Relaxed structures: Pm-3m LaMg(110) on I-42d MgSiAs2(110)

4 cells of LaMg(110) on 2 of MgSiAs2(110), with [1-1-1] along [1-11]; the film is strained by +4.3% and −4.0% in the plane and −0.9% along its normal. The learned potential PET-MAD placed the film on the substrate, for up to three pairs of terminations. DFT then relaxed up to 6 Å on each side of the interface, with the rest of the substrate held and the rest of the film rigid, and the same atoms of each slab alone.

The interface (44 As, 20 La, 42 Mg and 22 Si atoms), relaxed in r2SCAN+rVV10:
128
Lattice="6.7728 0 0 -3.2633 13.1466 0 0 0 48" pbc="T T F"
As 2.392 0.627 6.793
As 0.76 7.2 6.793
As 5.247 4.167 7.227
As 3.615 10.74 7.227
Mg 2.841 3.062 7.579
Mg 1.21 9.635 7.579
Si -1.135 6.445 7.673
Si -2.767 13.018 7.673
As 5.782 0.911 9.122
As 4.151 7.484 9.122
Mg 3.322 0.008 9.211
Mg 1.69 6.581 9.211
Si -0.794 3.27 9.286
Si -2.426 9.843 9.286
As 1.436 4.006 9.519
As -0.196 10.579 9.519
As 4.841 3.976 11.246
As 3.209 10.549 11.246
Si 2.594 3.285 11.424
Mg 5.123 6.568 11.402
Si 0.962 9.859 11.424
Mg 3.491 13.141 11.402
As 2.433 0.935 11.534
As 0.802 7.508 11.534
As 1.613 4.227 13.337
As -0.019 10.8 13.337
Si 3.386 0 13.488
Mg -0.816 3.287 13.488
Si 1.755 6.573 13.488
Mg -2.447 9.86 13.488
As 5.63 0.703 13.638
As 3.998 7.276 13.638
As 2.243 0.703 15.424
As 0.611 7.276 15.424
Si 0 0 15.574
Mg 2.571 3.287 15.574
Si -1.632 6.573 15.574
Mg 0.939 9.86 15.574
As 4.999 4.227 15.724
As 3.367 10.8 15.724
As 5.815 0.94 17.51
As 4.183 7.513 17.51
Mg 3.386 0 17.66
Si -0.816 3.287 17.66
Mg 1.755 6.573 17.66
Si -2.447 9.86 17.66
As 1.427 3.99 17.811
As -0.204 10.563 17.811
As 4.814 3.99 19.596
As 3.182 10.563 19.596
Mg 0 0 19.747
Si 2.571 3.287 19.747
Mg -1.632 6.573 19.747
Si 0.939 9.86 19.747
As 2.429 0.94 19.897
As 0.797 7.513 19.897
As 1.613 4.227 21.682
As -0.019 10.8 21.682
Si 3.386 0 21.833
Mg -0.816 3.287 21.833
Si 1.755 6.573 21.833
Mg -2.447 9.86 21.833
As 5.63 0.703 21.983
As 3.998 7.276 21.983
As 2.265 0.669 23.776
As 0.595 7.29 23.756
Mg 2.588 3.253 23.898
Si 5.135 6.572 23.909
Mg 0.913 9.874 23.949
Si -3.251 13.142 23.915
As 5.003 4.223 24.074
As 3.357 10.805 24.099
As 4.106 7.544 25.794
As 5.88 0.908 25.882
Si -0.776 3.279 25.995
Mg 1.707 6.492 25.956
Si 4.312 9.886 26.048
Mg 0.186 13.108 25.99
As 1.47 3.917 26.14
As -0.203 10.514 26.25
As 4.842 3.982 27.972
Mg 5.012 6.731 28.037
As 3.151 10.411 28.109
Mg 0.152 0.088 28.157
Si 2.493 3.291 28.196
Si 0.862 9.555 28.153
As 2.798 0.894 28.317
As 0.967 7.185 28.333
Mg 4.957 2.081 30.048
La 0.844 11.864 30.07
La -0.101 5.054 30.223
Mg 3.298 4.939 30.404
Mg -0.497 8.548 30.404
La 2.908 8.296 30.461
Mg -2.505 11.351 30.604
La 1.609 1.808 30.825
Mg 4.963 6.602 32.912
La 6.267 0.334 32.996
Mg 2.105 10.277 33.058
La 3.909 3.342 33.188
La 1.565 6.854 33.197
Mg -0.299 13.14 33.231
Mg 0.477 3.662 33.327
La -1.234 9.965 33.267
La 1.707 1.813 35.928
Mg 5.093 1.813 35.928
La -0.802 5.1 35.928
Mg 2.584 5.1 35.928
Mg 0.075 8.386 35.928
La 3.462 8.386 35.928
Mg -2.434 11.673 35.928
La 0.953 11.673 35.928
Mg 2.968 0.172 38.703
La 6.354 0.172 38.666
Mg 0.459 3.459 38.703
La 3.845 3.459 38.666
La 1.336 6.745 38.666
Mg 4.723 6.746 38.703
La -1.173 10.032 38.666
Mg 2.213 10.032 38.703
La 1.708 1.814 41.349
Mg 5.096 1.817 41.284
La -0.8 5.101 41.349
Mg 2.586 5.103 41.284
Mg 0.077 8.39 41.284
La 3.463 8.387 41.349
Mg -2.432 11.676 41.284
La 0.954 11.674 41.349

The strained slab of Pm-3m LaMg(110) alone (20 La and 20 Mg atoms), relaxed in r2SCAN+rVV10:
40
Lattice="6.7728 0 0 -3.2633 13.1466 0 0 0 24" pbc="T T F"
La 1.745 1.795 6.558
Mg 5.127 1.868 6.647
La -0.74 5.146 6.554
Mg 2.648 5.073 6.648
Mg 0.109 8.441 6.647
La 3.499 8.369 6.559
Mg -2.367 11.646 6.647
La 1.017 11.719 6.555
Mg 3.007 0.159 9.231
Mg 0.477 3.476 9.213
Mg 4.761 6.733 9.232
Mg 2.233 10.049 9.214
La 6.395 0.186 9.314
La 3.867 3.454 9.332
La 1.376 6.76 9.314
La -1.151 10.028 9.332
La 1.744 1.82 12.014
Mg 5.131 1.82 12.014
La -0.764 5.106 12.014
Mg 2.622 5.106 12.014
Mg 0.113 8.393 12.014
La 3.499 8.393 12.014
Mg -2.396 11.68 12.014
La 0.99 11.68 12.014
Mg 3.005 0.179 14.788
La 6.391 0.179 14.752
Mg 0.496 3.465 14.788
La 3.882 3.465 14.752
La 1.373 6.752 14.752
Mg 4.76 6.752 14.788
La -1.136 10.038 14.752
Mg 2.251 10.039 14.788
La 1.746 1.82 17.434
Mg 5.133 1.823 17.369
La -0.763 5.107 17.434
Mg 2.624 5.109 17.369
Mg 0.115 8.396 17.369
La 3.501 8.394 17.434
Mg -2.394 11.683 17.369
La 0.992 11.68 17.434
